Relaxed structures: Hf(0001) on LaScO3(100) (orthorhombic perovskite structure)

The metal film is strained to fit the substrate, and the learned potential PET-MAD placed it. DFT then relaxed the substrate's upper half and the film's two nearest planes, with the rest of the film rigid.

The substrate's slab alone (16 La, 48 O and 16 Sc atoms), relaxed in r2SCAN+rVV10:
80
Lattice="0 5.6646 0 -16.1427 0 0 0 0 31.0736" pbc="T T F"
O -16.024 0.891 5.5
O -12.227 0.891 5.501
O -7.952 0.891 5.5
O -4.155 0.891 5.501
O -14.126 3.338 6.114
O -6.054 3.338 6.114
La -10.09 0.109 6.211
La -2.018 0.109 6.211
Sc -16.042 2.668 6.434
Sc -12.209 2.668 6.433
Sc -7.97 2.668 6.434
Sc -4.138 2.668 6.433
O -10.089 2.457 6.499
O -2.018 2.457 6.499
La -14.126 5.635 6.536
La -6.055 5.635 6.536
O -11.725 4.466 7.526
O -8.454 4.466 7.526
O -3.653 4.466 7.526
O -0.382 4.466 7.526
O -15.73 1.718 8.153
O -12.518 1.719 8.154
O -7.659 1.718 8.153
O -4.447 1.719 8.154
La -10.09 2.933 8.971
La -2.019 2.933 8.971
O -14.125 5.099 9.076
O -6.054 5.099 9.076
Sc -16.12 5.636 9.234
Sc -12.13 5.636 9.233
Sc -8.049 5.636 9.234
Sc -4.059 5.636 9.233
O -10.089 0.529 9.326
O -2.018 0.529 9.326
La -14.125 2.774 9.602
La -6.054 2.774 9.602
O -11.69 3.99 10.446
O -8.489 3.99 10.446
O -3.618 3.99 10.446
O -0.418 3.99 10.446
O -15.725 1.158 10.974
O -12.525 1.158 10.974
O -7.654 1.158 10.974
O -4.453 1.158 10.974
La -10.09 5.606 11.819
La -2.019 5.606 11.819
O -14.126 3.361 12.096
O -6.054 3.361 12.096
Sc -12.085 2.803 12.186
Sc -8.095 2.803 12.186
Sc -4.013 2.803 12.186
Sc -0.024 2.803 12.186
O -10.09 2.267 12.344
O -2.019 2.267 12.344
La -14.125 0.102 12.449
La -6.053 0.102 12.449
O -8.485 4.549 13.267
O -0.414 4.549 13.267
O -11.697 4.551 13.266
O -3.626 4.551 13.266
O -15.762 1.632 13.892
O -12.49 1.633 13.892
O -7.69 1.632 13.892
O -4.419 1.633 13.892
La -10.089 2.802 14.883
La -2.017 2.802 14.883
O -14.126 5.29 14.921
O -6.054 5.29 14.921
Sc -12.006 5.5 14.987
Sc -8.174 5.5 14.986
Sc -3.935 5.5 14.987
Sc -0.102 5.5 14.986
La -14.125 2.941 15.206
La -6.054 2.941 15.206
O -10.09 0.505 15.306
O -2.018 0.505 15.306
O -11.988 3.723 15.918
O -8.191 3.723 15.919
O -3.917 3.723 15.918
O -0.119 3.723 15.919

The strained film alone (40 Hf atoms), relaxed in r2SCAN+rVV10:
40
Lattice="0 5.6646 0 -16.1427 0 0 0 0 31.0736" pbc="T T F"
Hf -13.674 1.917 18.079
Hf -10.446 1.917 18.079
Hf -7.217 1.917 18.079
Hf -3.988 1.917 18.079
Hf -0.76 1.917 18.079
Hf -15.288 4.749 18.079
Hf -12.06 4.749 18.079
Hf -8.831 4.749 18.079
Hf -5.603 4.749 18.079
Hf -2.374 4.749 18.079
Hf -13.674 0.049 20.416
Hf -10.446 0.049 20.416
Hf -7.217 0.049 20.416
Hf -3.989 0.049 20.416
Hf -0.76 0.049 20.416
Hf -15.289 2.881 20.416
Hf -12.06 2.881 20.416
Hf -8.832 2.881 20.416
Hf -5.603 2.881 20.416
Hf -2.374 2.881 20.416
Hf -13.676 1.911 23.006
Hf -10.447 1.911 23.006
Hf -7.219 1.911 23.006
Hf -3.99 1.911 23.006
Hf -0.762 1.911 23.006
Hf -15.29 4.743 23.006
Hf -12.062 4.743 23.006
Hf -8.833 4.743 23.006
Hf -5.605 4.743 23.006
Hf -2.376 4.743 23.006
Hf -13.676 0.022 25.519
Hf -10.447 0.022 25.519
Hf -7.219 0.022 25.519
Hf -3.99 0.022 25.519
Hf -0.762 0.022 25.519
Hf -15.29 2.855 25.519
Hf -12.062 2.855 25.519
Hf -8.833 2.855 25.519
Hf -5.605 2.855 25.519
Hf -2.376 2.855 25.519
